Relaxed crystal structures

BiAuTe (C2/m), relaxed in r2SCAN+rVV10:
{"group": "C2/m", "cell": {"a": 8.014, "b": 4.35, "c": 10.039, "beta": 89.43}, "sites": [["Au", "4i", 0.1901, 0, 0.0684], ["Bi", "4i", 0.1725, 0, 0.5862], ["Te", "4i", 0.428, 0, 0.8092]]}

AuAsTe (C2/m), relaxed in r2SCAN+rVV10:
{"group": "C2/m", "cell": {"a": 7.613, "b": 3.992, "c": 9.491, "beta": 92.56}, "sites": [["Au", "4i", 0.1847, 0, 0.0771], ["As", "4i", 0.1892, 0, 0.5665], ["Te", "4i", 0.4471, 0, 0.7718]]}

CuSbTe (C2/m), relaxed in r2SCAN+rVV10:
{"group": "C2/m", "cell": {"a": 7.515, "b": 4.147, "c": 9.821, "beta": 88.9}, "sites": [["Cu", "4i", 0.2517, 0, 0.0735], ["Sb", "4i", 0.1686, 0, 0.5809], ["Te", "4i", 0.4107, 0, 0.8328]]}

AuSbTe (C2/m), relaxed in r2SCAN+rVV10:
{"group": "C2/m", "cell": {"a": 7.752, "b": 4.248, "c": 9.874, "beta": 90.26}, "sites": [["Au", "4i", 0.1861, 0, 0.0709], ["Sb", "4i", 0.1758, 0, 0.5805], ["Te", "4i", 0.4408, 0, 0.7981]]}
